Relaxed structures from a DFT study of these cases:
- bis(ethylcyclopentadienyl)ruthenium adsorbed on a full inhibitor layer of 2,2,6,6-tetramethyl-3,5-heptanedione (enol) (bound by Hthd → C11H19O2* + ½ H2; 1.9 per nm²) on bare Ru(0001)
- the reaction Ru(EtCp)2 → C14H17Ru* + H* (by C-H scission; Ru(EtCp)2 = bis(ethylcyclopentadienyl)ruthenium) at a full inhibitor layer of 2,2,6,6-tetramethyl-3,5-heptanedione (enol) (bound by Hthd → C11H19O2* + ½ H2; 1.9 per nm²) on bare Ru(0001)
- the reaction [C11H19O2]* + Ru(EtCp)2 → EtCp* + [C11H19O2]Ru(EtCp)* (Ru(EtCp)2 = bis(ethylcyclopentadienyl)ruthenium) at a full inhibitor layer of 2,2,6,6-tetramethyl-3,5-heptanedione (enol) (bound by Hthd → C11H19O2* + ½ H2; 1.9 per nm²) on bare Ru(0001)
- bis(ethylcyclopentadienyl)ruthenium adsorbed on a full inhibitor layer of 2,2,6,6-tetramethyl-3,5-heptanedione (enol) (bound by Hthd → C11H19O2* + ½ H2; 1.9 per nm²), less one molecule per cell, on bare Ru(0001)
- the reaction Ru(EtCp)2 → C14H17Ru* + H* (by C-H scission; Ru(EtCp)2 = bis(ethylcyclopentadienyl)ruthenium) at a full inhibitor layer of 2,2,6,6-tetramethyl-3,5-heptanedione (enol) (bound by Hthd → C11H19O2* + ½ H2; 1.9 per nm²), less one molecule per cell, on bare Ru(0001)

They can include metastable forms and reference structures, such as a clean host or a free molecule. Learned potentials proposed many of the starting structures, and made any amorphous part.

A slab (C47H75O6Ru101), relaxed in r2SCAN+rVV10 with the first 50 atoms held:
229
Lattice="13.485 0 0 -6.7425 11.6784 0 0 0 30" pbc="T T F"
Ru 0 1.557 6
Ru 2.697 1.557 6
Ru 5.394 1.557 6
Ru 8.091 1.557 6
Ru 10.788 1.557 6
Ru -1.349 3.893 6
Ru 1.348 3.893 6
Ru 4.045 3.893 6
Ru 6.742 3.893 6
Ru 9.439 3.893 6
Ru -2.697 6.229 6
Ru 0 6.229 6
Ru 2.697 6.229 6
Ru 5.394 6.229 6
Ru 8.091 6.229 6
Ru -4.046 8.564 6
Ru -1.349 8.564 6
Ru 1.348 8.564 6
Ru 4.045 8.564 6
Ru 6.742 8.564 6
Ru -5.394 10.9 6
Ru -2.697 10.9 6
Ru 0 10.9 6
Ru 2.697 10.9 6
Ru 5.394 10.9 6
Ru 1.348 0.779 8.126
Ru 4.045 0.779 8.126
Ru 6.742 0.779 8.126
Ru 9.439 0.779 8.126
Ru 12.136 0.779 8.126
Ru 0 3.114 8.126
Ru 2.697 3.114 8.126
Ru 5.394 3.114 8.126
Ru 8.091 3.114 8.126
Ru 10.788 3.114 8.126
Ru -1.349 5.45 8.126
Ru 1.348 5.45 8.126
Ru 4.045 5.45 8.126
Ru 6.742 5.45 8.126
Ru 9.439 5.45 8.126
Ru -2.697 7.786 8.126
Ru 0 7.786 8.126
Ru 2.697 7.786 8.126
Ru 5.394 7.786 8.126
Ru 8.091 7.786 8.126
Ru -4.046 10.121 8.126
Ru -1.349 10.121 8.126
Ru 1.348 10.121 8.126
Ru 4.045 10.121 8.126
Ru 6.742 10.121 8.126
Ru -1.359 3.908 10.231
Ru 1.359 3.882 10.212
Ru 6.747 3.897 10.246
Ru 9.438 3.895 10.239
Ru -2.715 6.248 10.235
Ru 8.082 6.235 10.248
Ru -4.044 8.578 10.247
Ru -1.349 8.561 10.242
Ru 1.355 8.573 10.245
Ru 4.041 8.552 10.212
Ru 6.737 8.566 10.246
Ru 2.707 10.906 10.247
Ru -0.008 1.537 10.283
Ru 2.701 1.54 10.3
Ru 5.39 1.549 10.272
Ru 8.084 1.562 10.257
Ru 10.799 1.563 10.268
Ru 4.039 3.895 10.258
Ru 0.015 6.235 10.26
Ru 2.681 6.226 10.257
Ru 5.395 6.233 10.25
Ru -5.382 10.916 10.257
Ru -2.692 10.911 10.277
Ru 0.002 10.916 10.253
Ru 5.398 10.894 10.26
Ru 6.748 0.811 12.331
Ru 9.437 0.807 12.273
Ru 2.75 3.129 12.29
Ru 8.111 3.14 12.266
Ru 10.83 3.14 12.314
Ru 0.001 3.194 12.262
Ru 5.387 3.163 12.282
Ru -1.377 5.519 12.306
Ru 4.05 5.474 12.291
Ru 6.726 5.465 12.274
Ru 9.416 5.48 12.276
Ru -2.731 7.81 12.282
Ru 0.011 7.795 12.271
Ru 2.683 7.763 12.274
Ru 5.365 7.771 12.306
Ru 8.121 7.772 12.278
Ru -4.033 10.119 12.29
Ru -1.313 10.099 12.299
Ru 1.374 10.113 12.292
Ru 6.806 10.091 12.324
Ru 12.085 0.688 12.376
Ru 4.076 0.757 12.445
Ru 1.355 5.439 12.441
Ru 4.044 10.081 12.384
Ru 1.386 0.807 12.47
H -0.065 1.601 13.165
O 0.912 4.075 13.974
H 1.262 10.883 14.184
O 11.888 0.034 14.336
H 9.163 1.256 14.295
O 11.487 3.267 14.334
O 6.706 1.167 14.448
C 4.575 9.314 14.381
O -1.152 9.99 14.388
C 4.208 10.779 14.381
H 8.652 5.042 14.467
C 0.445 5.216 14.488
C -1.006 5.466 14.47
O 6.909 9.625 14.464
C 1.465 1.216 14.674
H 6.578 3.684 14.661
H 4.816 3.877 14.707
C -2.023 4.486 14.738
H 6.819 6.373 14.723
C 4.489 0.389 14.828
H 2.35 1.852 14.759
H 9.025 3.344 14.845
H 2.249 7.37 14.819
H 3.791 8.711 14.815
H 1.738 0.194 14.948
H 3.127 5.084 14.933
H -1.227 6.421 14.931
C 5.89 8.993 14.868
H 1.89 9.345 14.904
C 5.609 1.283 15.059
C 1.768 10.409 15.056
C -1.846 10.697 15.14
H 8.058 7.526 15.232
H 0.587 7.751 15.248
H -3.657 8.906 15.155
C 9.589 0.941 15.277
C 5.708 3.709 15.322
C 9.007 4.356 15.253
H 4.46 6.674 15.317
H 3.647 0.664 15.449
H -0.586 1.309 15.418
H 10.512 1.492 15.412
H -3.344 6.888 15.352
C 3.065 11.13 15.352
H 0.288 2.814 15.579
C 7.165 6.994 15.557
C 1.477 7.215 15.581
C 0.385 1.736 15.653
C 1.22 5.728 15.717
C 10.368 4.782 15.769
C 2.518 4.958 15.832
H 2.312 3.898 15.949
H 1.046 10.555 15.864
H 8.839 1.236 16.003
H 5.813 4.563 15.992
C 6.068 7.953 15.989
H -1.216 8.204 15.995
H -4.411 10.263 15.991
C 5.575 2.411 16.112
H 8.278 4.4 16.061
C -3.674 9.466 16.095
C -3.19 6.228 16.206
C 4.815 7.136 16.239
H 3.411 2.352 16.43
H 7.42 6.341 16.392
C -2.29 10.032 16.44
H 7.712 2.452 16.543
H 1.803 7.652 16.53
H 10.915 2.894 16.729
H 3.081 5.304 16.697
H -2.291 6.53 16.733
H 4.009 7.72 16.682
C -1.316 8.919 16.804
C 3.516 10.795 16.781
H 5.057 6.337 16.945
H 9.461 6.361 16.897
H -3.997 8.799 16.896
H 3.611 9.717 16.924
H 6.915 10.911 16.904
C 4.333 2.494 16.984
C 10.718 3.928 16.997
C 0.424 5.474 17.007
H -0.326 9.322 17.025
H 4.473 11.272 17.01
C 0.751 1.339 17.056
C 6.777 2.265 17.055
H 0.116 4.431 17.088
H -0.458 6.108 17.075
H 7.462 9.061 17.249
C 6.489 8.586 17.322
H 4.294 3.488 17.434
H 3.553 0.027 17.493
H 6.817 1.273 17.513
H -1.884 4.314 17.502
H 2.775 11.161 17.497
C -6.104 11.672 17.502
C -2.417 10.958 17.637
H 9.882 3.961 17.701
H -1.678 8.402 17.695
H 5.763 9.314 17.687
H 4.356 1.777 17.798
H 6.677 3 17.859
H 1.061 5.703 17.866
H -1.468 11.45 17.864
C 1.424 2.059 18.095
H 1.675 3.108 18.077
H 6.561 7.784 18.063
H 10.281 1.595 18.337
H -2.702 10.367 18.51
C -5.456 11.527 18.766
C 1.784 1.141 19.135
Ru -0.358 1.19 19.051
C 10.951 1.512 19.176
H -5.343 10.615 19.333
H -1.942 3.632 19.574
H 4.214 10.99 19.598
C 11.305 0.303 19.845
C 11.618 2.589 19.834
H 2.338 1.379 20.031
H 1.04 3.8 20.492
C 12.189 0.641 20.915
C -1.096 2.059 20.914
H -0.351 4.783 20.941
C 0.387 4.074 21.322
H 5.895 11.627 21.613
C -0.282 2.833 21.903
H 0.979 4.589 22.08
H 0.475 2.168 22.328
H -0.931 3.129 22.737

A slab (C36H56O4Ru101), relaxed in r2SCAN+rVV10 with the first 50 atoms held:
197
Lattice="13.485 0 0 -6.7425 11.6784 0 0 0 27.5" pbc="T T F"
Ru 0 1.557 6
Ru 2.697 1.557 6
Ru 5.394 1.557 6
Ru 8.091 1.557 6
Ru 10.788 1.557 6
Ru -1.349 3.893 6
Ru 1.348 3.893 6
Ru 4.045 3.893 6
Ru 6.742 3.893 6
Ru 9.439 3.893 6
Ru -2.697 6.229 6
Ru 0 6.229 6
Ru 2.697 6.229 6
Ru 5.394 6.229 6
Ru 8.091 6.229 6
Ru -4.046 8.564 6
Ru -1.349 8.564 6
Ru 1.348 8.564 6
Ru 4.045 8.564 6
Ru 6.742 8.564 6
Ru -5.394 10.9 6
Ru -2.697 10.9 6
Ru 0 10.9 6
Ru 2.697 10.9 6
Ru 5.394 10.9 6
Ru 1.348 0.779 8.126
Ru 4.045 0.779 8.126
Ru 6.742 0.779 8.126
Ru 9.439 0.779 8.126
Ru 12.136 0.779 8.126
Ru 0 3.114 8.126
Ru 2.697 3.114 8.126
Ru 5.394 3.114 8.126
Ru 8.091 3.114 8.126
Ru 10.788 3.114 8.126
Ru -1.349 5.45 8.126
Ru 1.348 5.45 8.126
Ru 4.045 5.45 8.126
Ru 6.742 5.45 8.126
Ru 9.439 5.45 8.126
Ru -2.697 7.786 8.126
Ru 0 7.786 8.126
Ru 2.697 7.786 8.126
Ru 5.394 7.786 8.126
Ru 8.091 7.786 8.126
Ru -4.046 10.121 8.126
Ru -1.349 10.121 8.126
Ru 1.348 10.121 8.126
Ru 4.045 10.121 8.126
Ru 6.742 10.121 8.126
Ru 2.683 1.564 10.224
Ru 5.398 1.562 10.224
Ru 8.086 1.56 10.248
Ru -1.352 3.89 10.233
Ru 4.033 3.894 10.216
Ru 6.731 3.891 10.25
Ru 9.434 3.89 10.244
Ru -2.715 6.245 10.237
Ru 6.743 8.566 10.248
Ru -0.002 10.885 10.244
Ru -0.011 1.553 10.278
Ru 10.794 1.551 10.255
Ru 1.341 3.904 10.262
Ru 0.001 6.231 10.253
Ru 2.687 6.239 10.262
Ru 5.395 6.229 10.25
Ru 8.088 6.232 10.251
Ru -4.047 8.561 10.255
Ru -1.34 8.551 10.279
Ru 1.341 8.558 10.256
Ru 4.052 8.574 10.268
Ru -5.393 10.907 10.26
Ru -2.686 10.911 10.259
Ru 2.695 10.892 10.252
Ru 5.39 10.894 10.27
Ru 1.386 0.816 12.283
Ru 4.023 0.796 12.323
Ru 9.44 0.756 12.265
Ru 12.124 0.781 12.344
Ru 0 3.145 12.323
Ru 2.681 3.145 12.275
Ru 8.076 3.064 12.312
Ru 10.77 3.133 12.274
Ru -1.437 5.42 12.271
Ru 1.437 5.402 12.339
Ru 9.446 5.447 12.279
Ru 4.036 5.461 12.296
Ru 6.742 5.474 12.293
Ru 5.396 7.728 12.289
Ru 8.108 7.746 12.292
Ru -2.723 7.762 12.3
Ru 2.74 7.778 12.306
Ru -4.028 10.114 12.301
Ru 1.397 10.107 12.287
Ru 6.769 10.131 12.304
Ru -1.311 10.171 12.305
Ru 6.797 0.739 12.414
Ru 5.371 3.15 12.36
Ru 4.07 10.101 12.43
Ru 0.004 7.74 12.521
H 0.507 8.716 13.961
O 7.213 2.089 14.063
O -0.99 11.391 14.088
C 4.638 0.487 14.345
H -4.421 10.33 14.258
C 4.806 1.933 14.351
H -0.094 2.661 14.422
C 6.027 2.724 14.369
Ru -0.167 5.807 14.387
O 6.845 10.151 14.416
O 11.898 0.688 14.466
H 7.496 5.141 14.543
H -2.743 9.606 14.485
H 1.462 11.578 14.589
H 11.014 3.944 14.727
C 4.499 10.059 14.684
H 1.969 1.063 14.787
H 9.612 2.148 14.766
H 3.968 2.453 14.797
H 4.98 5.373 14.806
C 0.412 7.847 14.798
C 4.304 11.5 14.838
C -0.266 3.608 14.95
H 2.6 7.276 14.93
C -3.542 10.198 14.938
C 5.854 9.659 15.006
H 6.778 7.027 15.063
C -1.534 4.22 15.189
H 8.069 8.211 15.225
H 3.734 9.485 15.193
H 8.342 3.818 15.331
C 7.487 4.483 15.426
C 1.726 7.661 15.446
C -3.044 11.558 15.408
C 6.181 3.711 15.544
H 1.905 10.211 15.633
C 1.861 11.297 15.566
C 2.493 0.771 15.71
H 4.052 4.186 15.732
C 5.019 4.69 15.664
C 7.234 7.742 15.748
H -1.477 8.643 15.724
C 9.953 0.279 15.82
C 9.834 1.791 15.778
H 1.748 4.08 15.818
C 0.691 4.289 15.772
H -3.956 9.61 15.76
C -0.441 8.377 15.866
H -3.256 6.221 16.033
H 4.481 7.449 16.047
H 10.76 2.253 16.115
H 2.776 1.68 16.246
C -1.399 5.216 16.199
C 6.2 8.768 16.203
H 1.778 0.235 16.335
H 7.625 5.111 16.306
H 1.139 11.642 16.312
H 9.021 2.104 16.434
C -0.017 5.249 16.547
H -1.342 10.755 16.499
H 5.143 5.282 16.572
H 7.622 7.202 16.615
H 6.868 2.001 16.726
C -2.235 11.347 16.699
C 6.231 2.879 16.841
C -2.535 5.963 16.817
C 1.608 7.984 16.771
C 5.005 8.04 16.798
H -5.747 10.139 16.897
C 0.261 8.43 17.038
H 4.814 0.62 17.128
H 5.229 2.546 17.116
H 0.435 5.944 17.236
H -2.168 6.9 17.24
C 3.682 11.594 17.241
H 4.297 8.728 17.253
C 6.834 9.668 17.277
H 11.409 0.34 17.447
H 3.71 10.517 17.398
H -2.848 10.824 17.44
H 9.872 4.2 17.501
H 2.373 7.866 17.527
H 5.354 7.361 17.58
H 6.15 10.446 17.615
H 6.618 3.486 17.665
C 10.264 5.134 17.907
H 9.717 0.339 17.958
H 7.101 9.05 18.138
H 9.431 5.689 18.345
H -1.327 9.008 18.326
C -0.255 8.803 18.392
H 0.307 10.9 18.387
H -2.52 4.886 18.706
C 0.464 10.01 18.999
H -0.146 7.949 19.074
H 1.54 9.835 19.057
H 0.101 10.219 20.007

A slab (C36H56O4Ru101), relaxed in r2SCAN+rVV10 with the first 50 atoms held:
197
Lattice="13.485 0 0 -6.7425 11.6784 0 0 0 27.5" pbc="T T F"
Ru 0 1.557 6
Ru 2.697 1.557 6
Ru 5.394 1.557 6
Ru 8.091 1.557 6
Ru 10.788 1.557 6
Ru -1.349 3.893 6
Ru 1.348 3.893 6
Ru 4.045 3.893 6
Ru 6.742 3.893 6
Ru 9.439 3.893 6
Ru -2.697 6.229 6
Ru 0 6.229 6
Ru 2.697 6.229 6
Ru 5.394 6.229 6
Ru 8.091 6.229 6
Ru -4.046 8.564 6
Ru -1.349 8.564 6
Ru 1.348 8.564 6
Ru 4.045 8.564 6
Ru 6.742 8.564 6
Ru -5.394 10.9 6
Ru -2.697 10.9 6
Ru 0 10.9 6
Ru 2.697 10.9 6
Ru 5.394 10.9 6
Ru 1.348 0.779 8.126
Ru 4.045 0.779 8.126
Ru 6.742 0.779 8.126
Ru 9.439 0.779 8.126
Ru 12.136 0.779 8.126
Ru 0 3.114 8.126
Ru 2.697 3.114 8.126
Ru 5.394 3.114 8.126
Ru 8.091 3.114 8.126
Ru 10.788 3.114 8.126
Ru -1.349 5.45 8.126
Ru 1.348 5.45 8.126
Ru 4.045 5.45 8.126
Ru 6.742 5.45 8.126
Ru 9.439 5.45 8.126
Ru -2.697 7.786 8.126
Ru 0 7.786 8.126
Ru 2.697 7.786 8.126
Ru 5.394 7.786 8.126
Ru 8.091 7.786 8.126
Ru -4.046 10.121 8.126
Ru -1.349 10.121 8.126
Ru 1.348 10.121 8.126
Ru 4.045 10.121 8.126
Ru 6.742 10.121 8.126
Ru 2.684 1.565 10.224
Ru 5.397 1.562 10.224
Ru 8.087 1.56 10.249
Ru -1.352 3.891 10.232
Ru 4.033 3.894 10.215
Ru 9.434 3.89 10.244
Ru -2.715 6.246 10.237
Ru 5.395 6.23 10.249
Ru 6.742 8.566 10.248
Ru -0.001 10.885 10.245
Ru -0.011 1.554 10.276
Ru 10.793 1.552 10.254
Ru 1.341 3.905 10.262
Ru 6.731 3.892 10.25
Ru -0.001 6.231 10.253
Ru 2.686 6.24 10.262
Ru 8.088 6.232 10.252
Ru -4.047 8.562 10.255
Ru -1.341 8.552 10.279
Ru 1.34 8.559 10.255
Ru 4.053 8.573 10.266
Ru -5.393 10.907 10.26
Ru -2.687 10.911 10.26
Ru 2.696 10.892 10.254
Ru 5.39 10.894 10.269
Ru 1.386 0.815 12.283
Ru 4.021 0.798 12.327
Ru 9.438 0.758 12.266
Ru 12.122 0.782 12.34
Ru 0 3.148 12.325
Ru 2.681 3.145 12.276
Ru 8.077 3.065 12.315
Ru 10.768 3.133 12.274
Ru -1.443 5.417 12.274
Ru 1.44 5.401 12.34
Ru 9.445 5.447 12.28
Ru 4.035 5.461 12.295
Ru 6.742 5.474 12.293
Ru 5.394 7.728 12.289
Ru 8.107 7.748 12.293
Ru -2.724 7.763 12.3
Ru 2.74 7.78 12.304
Ru -4.028 10.115 12.302
Ru 1.396 10.108 12.287
Ru 6.768 10.135 12.304
Ru -1.311 10.172 12.305
Ru 6.798 0.738 12.416
Ru 5.372 3.151 12.357
Ru 4.071 10.101 12.424
Ru 0.003 7.743 12.516
H 0.505 8.713 13.957
O 7.208 2.094 14.065
O -0.986 11.387 14.089
C 4.641 0.48 14.348
C 4.801 1.926 14.347
H -4.419 10.327 14.265
H -0.094 2.651 14.419
C 6.019 2.724 14.366
Ru -0.164 5.8 14.375
O 6.841 10.203 14.416
O 11.855 0.716 14.459
H 7.493 5.128 14.545
H -2.741 9.601 14.483
H 1.446 11.627 14.634
H 11.014 3.929 14.729
C 4.493 10.08 14.68
H 1.975 1.057 14.797
H 9.592 2.16 14.837
H 3.961 2.442 14.793
H 4.976 5.381 14.801
C 0.414 7.841 14.792
C -0.265 3.6 14.944
H 2.603 7.275 14.917
C -3.538 10.191 14.941
C 4.291 11.517 14.861
H 6.79 7.035 15.021
C 5.853 9.684 14.991
C -1.534 4.209 15.187
H 8.064 8.242 15.151
H 3.738 9.492 15.188
H 8.324 3.819 15.37
C 7.467 4.483 15.439
C 1.73 7.657 15.436
C -3.038 11.551 15.412
C 6.161 3.71 15.542
H 1.904 10.217 15.612
C 1.856 11.305 15.593
C 2.501 0.764 15.719
H 4.029 4.184 15.693
C 4.997 4.688 15.651
C 7.249 7.76 15.693
H -1.475 8.627 15.725
C 9.827 1.793 15.841
H 1.751 4.072 15.811
C 0.694 4.281 15.765
H -3.948 9.602 15.764
C 9.95 0.28 15.859
C -0.438 8.365 15.864
H -3.249 6.22 16.026
H 4.493 7.45 15.997
H 10.755 2.255 16.174
C -1.396 5.207 16.195
C 6.208 8.771 16.169
H 1.786 0.228 16.344
H 2.786 1.672 16.256
H 7.587 5.124 16.312
H 1.144 11.614 16.363
H 9.021 2.093 16.511
C -0.014 5.241 16.54
H -1.335 10.742 16.498
H 5.102 5.269 16.569
H 7.668 7.229 16.552
H 6.841 2.001 16.727
C -2.226 11.335 16.701
C 6.201 2.877 16.839
C -2.529 5.959 16.81
C 1.616 7.978 16.761
C 5.021 8.026 16.757
H -5.741 10.135 16.884
C 0.268 8.419 17.033
H 4.827 0.607 17.132
H 5.198 2.542 17.106
H 0.439 5.937 17.227
H -2.158 6.895 17.232
H 4.316 8.702 17.233
C 6.841 9.656 17.256
C 3.683 11.566 17.27
H 3.71 10.487 17.405
H -2.838 10.812 17.443
H 11.412 0.306 17.482
H 9.856 4.21 17.497
H 5.378 7.33 17.52
H 2.384 7.861 17.515
H 6.155 10.426 17.607
H 6.581 3.484 17.666
C 10.263 5.138 17.902
H 9.722 0.298 17.999
H 7.11 9.025 18.107
H 9.44 5.705 18.344
H -1.32 8.984 18.328
C -0.248 8.781 18.391
H 0.303 10.881 18.409
H -2.521 4.88 18.699
C 0.468 9.984 19.008
H -0.136 7.922 19.065
H 1.545 9.815 19.059
H 0.108 10.179 20.021

A slab (C22H38O4Ru100), relaxed in r2SCAN+rVV10 with the first 50 atoms held:
164
Lattice="13.485 0 0 -6.7425 11.6784 0 0 0 25" pbc="T T F"
Ru 0 1.557 6
Ru 2.697 1.557 6
Ru 5.394 1.557 6
Ru 8.091 1.557 6
Ru 10.788 1.557 6
Ru -1.349 3.893 6
Ru 1.348 3.893 6
Ru 4.045 3.893 6
Ru 6.742 3.893 6
Ru 9.439 3.893 6
Ru -2.697 6.229 6
Ru 0 6.229 6
Ru 2.697 6.229 6
Ru 5.394 6.229 6
Ru 8.091 6.229 6
Ru -4.046 8.564 6
Ru -1.349 8.564 6
Ru 1.348 8.564 6
Ru 4.045 8.564 6
Ru 6.742 8.564 6
Ru -5.394 10.9 6
Ru -2.697 10.9 6
Ru 0 10.9 6
Ru 2.697 10.9 6
Ru 5.394 10.9 6
Ru 1.348 0.779 8.126
Ru 4.045 0.779 8.126
Ru 6.742 0.779 8.126
Ru 9.439 0.779 8.126
Ru 12.136 0.779 8.126
Ru 0 3.114 8.126
Ru 2.697 3.114 8.126
Ru 5.394 3.114 8.126
Ru 8.091 3.114 8.126
Ru 10.788 3.114 8.126
Ru -1.349 5.45 8.126
Ru 1.348 5.45 8.126
Ru 4.045 5.45 8.126
Ru 6.742 5.45 8.126
Ru 9.439 5.45 8.126
Ru -2.697 7.786 8.126
Ru 0 7.786 8.126
Ru 2.697 7.786 8.126
Ru 5.394 7.786 8.126
Ru 8.091 7.786 8.126
Ru -4.046 10.121 8.126
Ru -1.349 10.121 8.126
Ru 1.348 10.121 8.126
Ru 4.045 10.121 8.126
Ru 6.742 10.121 8.126
Ru 2.683 1.565 10.233
Ru 5.395 1.556 10.225
Ru 8.089 1.559 10.25
Ru 4.03 3.897 10.217
Ru -4.045 8.559 10.248
Ru -1.35 8.563 10.249
Ru 1.353 8.563 10.246
Ru 6.743 8.567 10.247
Ru -0.008 1.561 10.26
Ru 10.791 1.557 10.255
Ru -1.353 3.898 10.25
Ru 1.333 3.906 10.26
Ru 6.73 3.89 10.25
Ru 9.436 3.895 10.259
Ru -2.699 6.232 10.261
Ru -0.001 6.232 10.253
Ru 2.695 6.24 10.262
Ru 5.391 6.231 10.258
Ru 8.096 6.235 10.258
Ru 4.05 8.572 10.26
Ru -5.393 10.904 10.26
Ru -2.692 10.914 10.256
Ru -0.004 10.89 10.251
Ru 2.694 10.903 10.252
Ru 5.391 10.897 10.268
Ru 1.371 0.822 12.286
Ru 9.441 0.763 12.276
Ru 12.154 0.803 12.326
Ru 0.011 3.145 12.297
Ru 2.652 3.142 12.279
Ru 5.37 3.142 12.327
Ru 8.06 3.066 12.308
Ru 10.789 3.142 12.299
Ru -1.35 5.456 12.308
Ru 1.343 5.471 12.307
Ru 4.032 5.46 12.302
Ru 6.747 5.475 12.296
Ru 9.455 5.456 12.296
Ru 5.391 7.741 12.289
Ru -2.687 7.758 12.293
Ru 0.01 7.777 12.303
Ru 2.693 7.774 12.311
Ru 8.103 7.754 12.289
Ru -4.028 10.109 12.306
Ru 1.381 10.081 12.288
Ru 6.757 10.12 12.32
Ru -1.3 10.158 12.311
Ru 6.81 0.73 12.425
Ru 4.009 0.805 12.358
Ru 4.059 10.12 12.407
O 7.148 2.104 14.062
O -0.944 11.341 14.079
C 5.93 2.7 14.343
H -4.396 10.264 14.25
C 4.666 0.388 14.378
O 12.12 0.787 14.437
C 4.752 1.834 14.363
O 6.736 9.998 14.441
H 9.603 2.396 14.533
H 7.165 5.31 14.484
H -2.75 9.433 14.499
C 4.387 10.293 14.642
H 4.663 5.243 14.717
H 8.307 0.03 14.837
C 11.146 0.068 14.812
H 3.891 2.316 14.806
C -3.528 10.068 14.935
H 2.016 0.935 15.022
C 5.661 9.706 15.015
H 8.152 3.974 15.081
H 6.115 7.004 15.111
H 3.542 9.835 15.133
C 7.279 4.579 15.306
C -2.965 11.39 15.444
C 10.047 2.205 15.519
H 11.028 2.681 15.55
C 6.031 3.728 15.489
H 7.599 7.895 15.453
C 4.795 4.616 15.611
H -3.997 9.492 15.738
C 8.787 0.029 15.818
C 10.155 0.709 15.794
H 3.875 4.047 15.758
C 2.609 0.596 15.881
C 6.63 7.602 15.863
H 3.876 7.787 16.015
H 7.486 5.161 16.203
C 5.785 8.808 16.246
H 2.102 10.677 16.173
H 9.404 2.67 16.267
H 2.941 1.472 16.442
H -1.287 10.362 16.376
H 1.944 0.024 16.531
H 8.129 0.568 16.501
H 4.906 5.283 16.469
H 7.006 2.234 16.744
C -2.069 11.069 16.655
C 6.181 2.943 16.806
H 6.793 6.989 16.75
C 4.443 8.316 16.786
H 5.151 0.291 17.042
H 5.265 2.394 17.033
H 7.549 9.849 16.958
C 10.8 0.554 17.188
H 11.81 0.97 17.203
H 3.825 9.124 17.178
C 6.553 9.599 17.321
H -2.673 10.63 17.453
H 4.09 11.19 17.5
H 6.375 3.631 17.633
H 4.625 7.616 17.605
H 6.049 10.52 17.607
H 10.191 1.102 17.912
H 6.655 8.973 18.211
